Relaxed structures: P63/mmc CrSb(0001) on P63/mmc C(0001)

1 cell of CrSb(0001) on 3 of C(0001), with [2-1-10] along [1-100]; the film is strained by +2.2% and +2.2% in the plane and −2.5% along its normal. The learned potential PET-MAD placed the film on the substrate, for up to three pairs of terminations. DFT then relaxed up to 6 Å on each side of the interface, with the rest of the substrate held and the rest of the film rigid, and the same atoms of each slab alone.

The interface (24 C, 5 Cr and 5 Sb atoms), relaxed in r2SCAN+rVV10:
34
Lattice="0 4.2539 0 -3.684 -2.1269 0 0 0 38.4" pbc="T T F"
C -1.247 -0.713 7.152
C -2.475 -0.005 7.152
C -0.019 -0.005 7.152
C -2.475 1.413 7.152
C -0.019 1.413 7.152
C -1.247 2.122 7.152
C -2.462 -1.42 10.655
C -2.462 -0.002 10.655
C -0.006 -0.002 10.655
C -1.234 0.707 10.655
C -1.234 2.125 10.655
C -0.006 2.834 10.655
C -1.324 -0.672 14.01
C -2.554 0.038 14.013
C -0.098 0.038 14.012
C -2.552 1.455 14.013
C -0.096 1.455 14.01
C -1.326 2.165 14.012
C -2.495 -0.005 17.344
C -0.04 -0.008 17.349
C -1.263 0.699 17.349
C -0.034 2.827 17.345
C -2.492 -1.426 17.354
C -1.266 2.12 17.353
Cr -2.442 1.496 19.62
Sb -3.67 -0.634 20.953
Cr -2.445 1.486 22.294
Sb -1.219 -0.645 23.639
Cr -2.445 1.484 25.008
Sb -3.673 -0.643 26.35
Cr -2.445 1.484 27.691
Sb -1.217 -0.643 29.033
Cr -2.445 1.484 30.374
Sb -3.673 -0.643 31.716

The strained slab of P63/mmc CrSb(0001) alone (5 Cr and 5 Sb atoms), relaxed in r2SCAN+rVV10:
10
Lattice="0 4.2539 0 -3.684 -2.1269 0 0 0 25.6" pbc="T T F"
Cr -2.427 1.412 6.803
Sb -3.651 -0.709 8.015
Cr -2.42 1.422 9.414
Sb -1.191 3.551 10.746
Cr -2.419 1.425 12.129
Sb -3.647 -0.702 13.471
Cr -2.419 1.425 14.812
Sb -1.191 3.552 16.154
Cr -2.419 1.425 17.495
Sb -3.647 -0.702 18.837
